Relaxed surfaces of CaNa3Ti4Si8O24 (P2)

Miller indices refer to the conventional cell with roughly a = 9.8 Å, b = 8.9 Å, c = 5.3 Å, beta = 106.3°. A slab's termination, or an adsorbate's site, needn't be the most stable one. Unless it was free, the lattice is the bulk crystal's, which may come from another functional.

A (110) slab (4 Ca, 12 Na, 96 O, 32 Si and 16 Ti atoms), relaxed in r2SCAN with the first 68 atoms held:
160
Lattice="10.5305 0 0 2.5938 12.9238 0 0 0 27.6053" pbc="T T F"
O 6.209 5.013 11.372
O 11.474 5.013 11.372
O 4.784 11.397 11.448
O 10.049 11.397 11.448
O 3.533 4.832 11.585
O 8.798 4.832 11.585
O 7.421 11.271 11.585
O 12.687 11.271 11.585
Na 5.269 2.678 11.842
Na 10.535 2.678 11.842
Na 3.899 9.162 11.815
Na 9.165 9.162 11.815
O 0.831 0.537 12.407
O 6.096 0.537 12.407
O 4.815 7.001 12.44
O 10.081 7.001 12.44
Si 2.151 4.779 12.507
Si 7.416 4.779 12.507
Si 6.051 11.2 12.478
Si 11.317 11.2 12.478
O 1.921 3.338 13.118
O 7.187 3.338 13.118
O 5.9 9.709 13.069
O 11.165 9.709 13.069
Ti 2.618 1.411 13.199
Ti 7.883 1.411 13.199
Ti 6.537 7.889 13.166
Ti 11.803 7.889 13.166
O 2.165 6.044 13.529
O 7.43 6.044 13.529
O 6.062 12.368 13.601
O 11.327 12.368 13.601
O 4.429 2.223 14.004
O 9.694 2.223 14.004
O 3.096 8.583 14.043
O 8.362 8.583 14.043
Ti 5.326 0.336 14.313
Ti 10.591 0.336 14.313
Ti 3.996 6.727 14.401
Ti 9.262 6.727 14.401
O 4.63 4.914 14.488
O 9.895 4.914 14.488
O 3.357 11.292 14.516
O 8.622 11.292 14.516
Si 4.472 3.423 15.076
Si 9.737 3.423 15.076
O 5.722 7.611 15.12
O 10.987 7.611 15.12
Si 3.102 9.824 15.09
Si 8.367 9.824 15.09
O 1.877 1.155 15.167
O 7.143 1.155 15.167
Na 1.368 5.46 15.751
Na 6.633 5.46 15.751
Ca 5.243 11.929 15.763
Ca 10.509 11.929 15.763
O 3.111 3.376 15.996
O 8.376 3.376 15.996
O 6.96 9.814 15.959
O 12.225 9.814 15.959
O 5.745 3.22 16.107
O 11.01 3.22 16.107
O 4.362 9.628 16.165
O 9.627 9.628 16.165
O 4.587 0.26 16.254
O 9.853 0.26 16.254
O 3.274 6.74 16.266
O 8.539 6.74 16.266
O 4.578 8.166 7.426
O 9.843 8.167 7.426
O 0.739 1.617 7.527
O 6.004 1.617 7.527
Ti 5.208 6.426 7.917
Ti 10.473 6.426 7.917
O 4.495 10.939 7.9
O 9.76 10.939 7.9
O 6.012 4.421 7.983
O 11.277 4.421 7.983
Ti 4.066 12.846 8.069
Ti 9.332 12.846 8.069
Si 4.441 9.403 8.445
Si 9.706 9.403 8.445
Si 0.589 2.897 8.491
Si 5.854 2.897 8.491
O 3.153 0.563 8.757
O 8.418 0.563 8.756
O 1.726 7.003 8.793
O 6.991 7.003 8.793
Ca 2.634 5.018 9.261
Ca 7.899 5.018 9.261
O 3.048 9.302 9.323
O 8.313 9.302 9.323
Na 6.567 11.408 9.331
Na 11.832 11.408 9.331
O 4.446 2.831 9.374
O 9.711 2.831 9.374
O 5.71 9.261 9.523
O 10.976 9.261 9.523
O 1.859 2.761 9.6
O 7.124 2.761 9.599
Si 1.791 8.305 9.736
Si 7.056 8.305 9.736
Si 3.21 1.797 9.787
Si 8.475 1.797 9.787
O 4.499 6.317 9.791
O 9.764 6.317 9.791
O 3.181 12.743 9.782
O 8.446 12.743 9.782
O 3.356 1.439 11.341
O 8.622 1.439 11.34
Si 4.799 5.869 11.29
Si 10.065 5.869 11.29
O 1.974 7.981 11.301
O 7.239 7.981 11.301
Si 3.412 12.295 11.295
Si 8.678 12.295 11.295
Si 1.859 2.349 16.261
Si 7.124 2.349 16.261
Si 5.746 8.727 16.274
Si 11.011 8.727 16.274
O 2.082 1.869 17.773
O 7.347 1.869 17.773
Si 3.38 6.325 17.811
Si 8.645 6.325 17.811
O 6.02 8.307 17.787
O 11.285 8.307 17.787
Si 7.356 12.805 17.805
Si 12.621 12.805 17.805
O 4.695 5.335 18.046
O 9.96 5.335 18.046
O 3.436 11.828 17.965
O 8.701 11.828 17.965
O 6.055 11.819 18.132
O 11.32 11.819 18.132
Na 4.016 3.144 18.178
Na 9.281 3.144 18.178
O 2.082 5.37 18.157
O 7.347 5.37 18.157
Na 2.665 9.605 18.191
Na 7.93 9.605 18.191
O 4.808 1.093 18.856
O 10.074 1.093 18.856
O 3.449 7.564 18.855
O 8.714 7.564 18.855
Si 5.995 5.238 19.087
Si 11.26 5.238 19.087
Si 4.692 11.701 19.088
Si 9.957 11.701 19.088
Ti 1.223 1.783 19.507
Ti 6.489 1.783 19.507
Ti 5.132 8.203 19.506
Ti 10.397 8.203 19.506
O 6.003 3.707 19.649
O 11.268 3.707 19.649
O 4.667 10.171 19.62
O 9.933 10.171 19.62
O 1.942 0.054 20.048
O 7.208 0.054 20.048
O 5.844 6.516 20.068
O 11.109 6.516 20.068

A (110) slab (4 Ca, 12 Na, 96 O, 32 Si and 16 Ti atoms, net moment 1.2 μB), relaxed in r2SCAN with the first 64 atoms held:
160
Lattice="10.5305 0 0 2.5938 12.9238 0 0 0 28.0085" pbc="T T F"
O 2.022 1.841 11.692
O 7.287 1.841 11.692
Si 3.445 6.264 11.685
Si 8.71 6.264 11.685
O 5.952 8.257 11.713
O 11.217 8.257 11.713
Si 7.423 12.758 11.684
Si 12.688 12.758 11.684
O 3.567 11.898 11.775
O 8.832 11.898 11.775
O 4.813 5.359 11.851
O 10.078 5.359 11.851
O 2.185 5.233 11.988
O 7.45 5.233 11.988
O 6.156 11.717 11.988
O 11.421 11.717 11.988
Na 3.928 3.124 12.218
Na 9.194 3.124 12.218
Na 2.627 9.564 12.245
Na 7.892 9.564 12.245
O 4.844 0.963 12.843
O 10.11 0.963 12.843
O 3.454 7.423 12.811
O 8.719 7.423 12.811
Si 6.081 5.162 12.881
Si 11.346 5.162 12.881
Si 4.773 11.665 12.91
Si 10.039 11.665 12.91
O 5.929 3.671 13.472
O 11.194 3.671 13.472
O 4.544 10.224 13.521
O 9.809 10.224 13.521
Ti 1.301 1.851 13.57
Ti 6.566 1.851 13.57
Ti 5.24 8.296 13.602
Ti 10.506 8.296 13.602
O 2.194 0.006 13.932
O 7.459 0.006 13.932
O 6.091 6.331 14.004
O 11.357 6.331 14.004
O 3.125 2.545 14.446
O 8.391 2.545 14.446
O 7.051 9.109 14.407
O 12.317 9.109 14.407
Ti 2.683 7.222 14.716
Ti 7.949 7.222 14.716
Ti 4.025 0.689 14.804
Ti 9.291 0.689 14.804
O 3.386 5.254 14.919
O 8.651 5.254 14.919
O 7.252 11.8 14.891
O 12.518 11.8 14.891
O 0.486 1.573 15.523
O 5.751 1.573 15.523
Si 3.131 3.787 15.493
Si 8.396 3.787 15.493
Si 7.095 10.309 15.479
Si 12.36 10.309 15.479
O 4.5 8.041 15.57
O 9.766 8.041 15.57
Ca 5.272 5.891 16.166
Ca 10.538 5.891 16.166
Na 3.991 12.346 16.154
Na 9.256 12.346 16.154
O 11.65 12.348 7.711
O 4.679 2.053 7.886
O 9.958 2.14 7.857
O 3.358 8.474 7.927
O 8.595 8.503 7.917
Ti 10.394 0.296 8.277
O 4.536 4.852 8.297
O 9.813 4.9 8.341
Ti 5.4 0.373 8.396
Ti 4.087 6.776 8.449
O 3.484 11.272 8.404
O 8.484 11.318 8.382
Ti 9.355 6.802 8.457
Si 4.501 3.33 8.872
Si 9.79 3.356 8.876
Si 3.22 9.759 8.89
Si 8.433 9.766 8.895
O 1.743 0.961 9.138
O 5.767 7.433 9.114
O 11.032 7.464 9.113
O 7.032 0.997 9.178
Ca 10.594 11.848 9.573
O 3.121 3.204 9.75
O 8.393 3.244 9.763
Na 1.294 5.395 9.775
Na 6.58 5.385 9.756
O 7.043 9.692 9.789
O 12.328 9.716 9.764
Ca 5.14 11.907 9.802
O 5.778 3.222 9.947
O 11.048 3.226 9.969
O 4.454 9.596 10.033
O 9.739 9.661 9.959
Si 1.836 2.223 10.133
O 4.514 0.226 10.157
O 9.822 0.268 10.175
Si 7.125 2.276 10.165
O 3.21 6.686 10.165
O 8.473 6.711 10.172
Si 5.811 8.643 10.177
Si 11.088 8.676 10.171
O 1.707 3.811 16.331
O 6.973 3.806 16.334
O 5.718 10.281 16.377
O 10.98 10.289 16.369
O 3.083 10.079 16.528
O 8.351 10.089 16.529
O 4.377 3.581 16.585
O 9.642 3.579 16.587
O 1.952 7.075 16.642
O 7.211 7.082 16.638
O 3.313 0.666 16.681
O 8.571 0.665 16.687
Si 5.778 2.697 16.678
Si 11.048 2.697 16.677
Si 4.482 9.235 16.67
Si 9.749 9.244 16.664
Si 8.713 0.23 18.229
Si 3.415 0.25 18.229
O 0.827 2.261 18.174
O 6.073 2.281 18.185
Si 2.129 6.738 18.206
Si 7.386 6.751 18.202
O 4.722 8.718 18.161
O 9.996 8.767 18.17
O 3.47 5.763 18.376
O 8.736 5.786 18.368
O 7.355 12.214 18.441
O 12.631 12.198 18.435
O 6.087 5.774 18.541
O 11.347 5.772 18.539
Na 2.717 3.546 18.602
Na 7.991 3.54 18.606
Na 11.955 10.043 18.576
Na 6.565 10.069 18.636
O 4.741 12.205 18.584
O 10 12.205 18.573
O 2.175 7.969 19.227
O 7.444 7.993 19.216
O 3.505 1.507 19.259
O 8.76 1.47 19.277
Si 4.727 5.655 19.503
Si 9.986 5.667 19.498
Si 8.641 12.11 19.491
Si 3.376 12.209 19.617
Ti 5.18 2.154 19.904
Ti 10.416 2.176 19.884
Ti 3.837 8.687 19.902
Ti 9.113 8.679 19.889
O 4.714 4.119 20.027
O 3.398 10.546 20.023
O 9.95 4.151 20.051
O 8.627 10.581 20.07
O 9.829 6.965 20.437
O 5.9 0.474 20.462
O 4.568 6.936 20.452

A (100) slab (4 Ca, 12 Na, 96 O, 32 Si and 16 Ti atoms), relaxed in r2SCAN with the first 92 atoms held:
160
Lattice="10.298 0 0 4.9436 9.0676 0 0 0 33.8099" pbc="T T F"
O 10.108 2.034 12.138
O 7.451 3.428 12.129
O 7.431 6.568 12.138
O 4.774 7.962 12.129
O 2.319 0.549 12.223
O 9.94 5.083 12.223
O 7.514 0.554 12.342
O 4.836 5.087 12.342
O 4.852 0.853 12.392
O 3.251 3.016 12.38
O 12.473 5.387 12.392
O 10.872 7.55 12.38
Si 3.405 1.471 12.947
Si 11.026 6.005 12.947
Si 6.167 0.024 12.981
Si 3.49 4.558 12.981
Si 7.402 3.45 13.738
Si 4.725 7.983 13.738
Si 10.125 2.02 13.766
Si 7.448 6.553 13.766
O 10.201 0.466 14.29
O 8.702 2.636 14.329
O 7.524 5 14.29
O 6.025 7.17 14.329
O 6.077 2.85 14.429
O 11.282 2.896 14.422
O 8.605 7.43 14.422
O 13.697 7.384 14.429
O 3.467 1.525 14.563
O 3.385 4.513 14.604
O 11.088 6.059 14.563
O 11.006 9.047 14.604
Na 8.211 0.323 15.689
Ti 5.28 1.644 15.698
Ti 2.529 2.971 15.708
Na 9.892 4.289 15.72
Na 5.534 4.857 15.689
Ti 12.901 6.178 15.698
Ti 10.15 7.505 15.708
Na 7.215 8.823 15.72
O 4.425 0.094 16.813
O 4.338 3.092 16.835
O 12.045 4.628 16.813
O 11.959 7.626 16.835
O 6.817 1.713 16.977
O 1.725 1.755 16.975
O 4.14 6.247 16.977
O 9.345 6.289 16.975
O 9.397 1.972 17.109
O 7.901 4.14 17.107
O 6.72 6.506 17.109
O 5.223 8.674 17.107
Si 10.699 1.15 17.664
Si 7.961 2.587 17.657
Si 8.021 5.683 17.664
Si 5.284 7.121 17.657
Si 4.354 0.058 18.435
Si 11.975 4.592 18.435
Si 4.422 3.168 18.452
Si 12.043 7.701 18.452
O 4.506 1.612 19.023
O 2.946 3.708 19.019
O 12.127 6.145 19.023
O 10.567 8.242 19.019
O 5.535 4.066 19.135
O 10.623 4.09 19.119
O 7.946 8.624 19.119
O 13.156 8.6 19.135
O 10.716 1.172 19.285
O 7.987 2.612 19.272
O 8.039 5.706 19.285
O 5.31 7.146 19.272
Ca 2.456 1.425 20.435
Ti 9.698 2.728 20.422
Ca 10.076 5.958 20.435
Ti 7.021 7.262 20.422
Na 6.795 0.949 20.455
Ti 7.065 4.143 20.45
Na 4.118 5.483 20.455
Ti 14.686 8.677 20.45
O 8.853 1.187 21.594
O 8.832 4.327 21.603
O 6.176 5.721 21.594
O 6.155 8.861 21.603
O 11.342 2.842 21.688
O 8.665 7.375 21.688
O 4.652 0.775 21.845
O 6.238 2.846 21.807
O 12.273 5.309 21.845
O 13.859 7.38 21.807
O 3.576 3.146 21.857
O 11.197 7.68 21.857
Si 3.793 1.097 7.127
Si 11.409 5.64 7.135
O 5.325 1.077 7.691
O 7.915 4.314 7.735
O 12.944 5.616 7.694
O 5.24 8.849 7.735
O 9.504 2.177 7.772
O 6.826 6.711 7.772
O 7.858 0.153 7.875
O 5.179 4.688 7.876
O 10.656 4.497 8.128
O 7.98 9.029 8.126
Si 9.341 0.652 8.301
Si 6.662 5.186 8.301
Si 9.267 3.659 8.353
Si 6.591 8.193 8.353
Si 6.492 0.558 8.723
Si 3.814 5.095 8.724
O 3.321 3.909 9.643
O 10.944 8.437 9.64
O 6.888 1.835 9.696
O 4.212 6.372 9.696
O 9.364 0.551 9.948
O 1.46 1.713 9.905
O 6.687 5.084 9.948
O 9.079 6.247 9.905
O 9.156 3.556 9.993
O 6.482 8.09 9.993
Ca 11.623 3.802 10.58
Ca 8.948 8.336 10.58
Na 5.262 3.227 10.764
Na 12.884 7.76 10.765
Ti 0.807 0.613 10.986
Ti 8.21 1.93 11.03
Ti 8.427 5.147 10.986
Ti 5.533 6.465 11.03
Si 4.885 2.32 22.423
Si 2.134 3.772 22.393
Si 12.505 6.854 22.423
Si 9.755 8.306 22.393
Si 8.777 1.138 23.218
Si 8.874 4.271 23.246
Si 6.099 5.672 23.218
Si 6.196 8.805 23.246
O 10.112 0.344 23.822
O 8.943 2.706 23.784
O 7.435 4.878 23.822
O 6.266 7.24 23.784
O 2.391 0.581 23.97
O 7.494 0.553 23.961
O 4.76 2.296 24.024
O 2.173 3.829 23.996
O 4.816 5.087 23.961
O 10.012 5.114 23.97
O 12.381 6.83 24.024
O 9.794 8.363 23.996
Na 11.279 2.154 24.987
Na 6.809 2.542 24.973
Na 8.601 6.688 24.987
Na 4.132 7.076 24.974
Ti 4.008 0.942 25.279
Ti 3.722 3.832 25.269
Ti 11.629 5.476 25.279
Ti 11.343 8.365 25.269
O 5.651 0.737 26.154
O 3.105 2.297 26.15
O 2.973 5.271 26.154
O 10.725 6.831 26.15

A (011) slab (4 Ca, 12 Na, 96 O, 32 Si and 16 Ti atoms, net moment 0.8 μB), relaxed in r2SCAN with the first 80 atoms held:
160
Lattice="9.8272 0 0 1.3627 10.2374 0 0 0 32.4791" pbc="T T F"
O 8.356 0.806 11.903
Si 9.776 4.348 12.17
Si 5.742 4.391 12.198
Ti 8.413 9.43 12.175
O 6.339 2.977 12.623
O 4.168 4.596 12.561
O 7.029 8.162 12.594
Na 3.542 8.655 12.667
O 1.034 0.708 12.832
O 6.612 5.615 12.862
O 9.575 5.8 12.917
O 3.986 0.508 12.959
Ca 2.849 2.726 13.14
O 9.163 3.254 13.181
O 2.193 6.786 13.189
O 9.848 8.437 13.152
Ti 7.781 1.973 13.601
Si 10.467 7.028 13.561
Si 6.416 7.073 13.609
O 6.488 0.365 13.876
O 4.878 7.272 14.042
Si 4.93 0.482 14.328
Ti 3.518 5.68 14.323
Si 0.821 0.502 14.476
O 9.096 0.816 14.822
O 2.085 4.218 14.786
O 2.796 9.325 14.846
Na 8.489 4.851 14.875
O 4.668 1.998 14.983
O 7.356 7.04 14.956
O 1.739 1.718 15.136
O 10.284 6.903 15.201
O 7.141 2.885 15.345
Na 9.123 9.091 15.292
O 4.947 4.596 15.373
O 5.748 9.673 15.381
Si 5.588 3.17 15.7
Ti 4.263 8.322 15.805
Si 1.505 3.198 15.868
O 2.923 6.646 16.184
O 9.772 3.34 16.295
Ti 8.466 1.727 16.568
Si 1.365 6.882 16.563
Si 7.158 6.926 16.591
O 7.082 0.459 16.986
O 7.755 5.511 17.015
O 5.584 7.13 16.954
Na 3.595 0.952 17.059
O 2.45 3.242 17.224
O 8.028 8.149 17.254
O 1.164 8.334 17.309
O 5.401 3.043 17.352
O 9.902 0.734 17.544
Ca 4.264 5.26 17.533
O 10.579 5.788 17.574
O 3.609 9.32 17.582
Ti 9.196 4.507 17.994
Si 2.056 9.562 17.953
Si 7.832 9.607 18.002
O 7.903 2.9 18.268
O 6.294 9.807 18.434
Si 6.345 3.016 18.72
Ti 4.934 8.215 18.715
Si 2.237 3.037 18.869
O 2.849 1.622 19.239
O 0.685 3.351 19.215
O 3.5 6.753 19.179
Na 9.905 7.385 19.267
O 8.772 9.575 19.349
O 6.083 4.533 19.376
O 3.154 4.252 19.529
O 1.872 9.438 19.594
Na 9.177 1.388 19.685
O 8.557 5.42 19.738
O 5.801 1.97 19.774
O 6.363 7.131 19.766
Si 7.004 5.704 20.092
Ti 4.317 0.62 20.197
Si 2.92 5.733 20.261
O 4.339 9.181 20.577
O 7.66 8.326 7.612
Si 4.306 1.761 7.655
Si 8.586 1.511 7.988
Ti 6.916 6.702 8.131
O 5.38 5.536 8.223
Na 2.306 6.524 8.204
O 4.725 0.29 8.405
O 2.653 1.906 8.395
O 10.919 8.52 8.475
Ca 2.763 10.027 8.543
O 8.436 5.62 8.565
O 3.914 8.165 8.599
O 7.436 0.612 8.669
O 5.103 2.88 8.701
O 8.272 2.983 8.692
O 0.847 4.057 8.918
Ti 7.498 9.509 8.95
Si 9.105 4.306 9.182
Si 4.923 4.391 9.245
O 3.344 4.549 9.744
O 6.338 7.858 9.707
Ti 2.102 2.912 9.761
Si 4.736 8.101 9.939
Si 10.568 8.249 9.994
O 0.693 1.663 10.387
Na 6.808 2.196 10.367
O 8.99 8.565 10.398
O 1.29 6.789 10.502
O 5.896 4.521 10.575
O 4.564 9.562 10.746
O 8.869 4.401 10.823
O 1.673 9.38 10.845
O 5.689 0.24 10.942
O 3.441 1.978 10.998
Na 7.876 6.554 10.979
O 4.131 7.017 11.016
Si 4.141 0.544 11.297
Ti 2.758 5.808 11.37
Si 0.092 0.625 11.477
O 1.525 4.134 11.782
O 1.357 5.874 20.657
Si 2.769 9.444 20.968
Si 8.599 9.53 21.002
Ti 10.003 4.243 21.073
O 6.995 9.778 21.305
O 8.597 3.067 21.396
Na 4.886 3.521 21.374
O 9.236 8.104 21.39
O 8.085 0.552 21.561
O 1.249 0.686 21.587
O 3.87 5.735 21.593
O 6.807 5.55 21.722
O 1.556 3.255 21.869
O 3.734 1.541 21.98
Ca 5.82 7.854 21.988
O 2.185 8.333 21.98
Si 2.143 1.793 22.455
Si 7.995 1.947 22.468
O 9.349 5.507 22.587
Ti 10.584 7.223 22.592
O 6.361 2.218 22.685
Si 7.784 5.666 23.07
Si 3.554 5.777 23.241
Ti 5.164 0.647 23.427
O 1.99 6.003 23.479
O 7.523 7.197 23.55
O 5.209 9.463 23.62
O 4.381 7.124 23.725
O 8.754 1.934 23.828
O 4.287 4.482 23.832
O 7.878 9.773 23.889
O 1.895 1.661 23.991
O 9.959 8.124 23.985
O 7.3 4.571 24.123
Ti 5.801 3.382 24.249
Na 0.135 0.16 24.299
Na 0.538 3.459 24.304
Si 4.131 8.612 24.492
Si 8.338 8.32 24.663
O 5.046 1.766 24.801
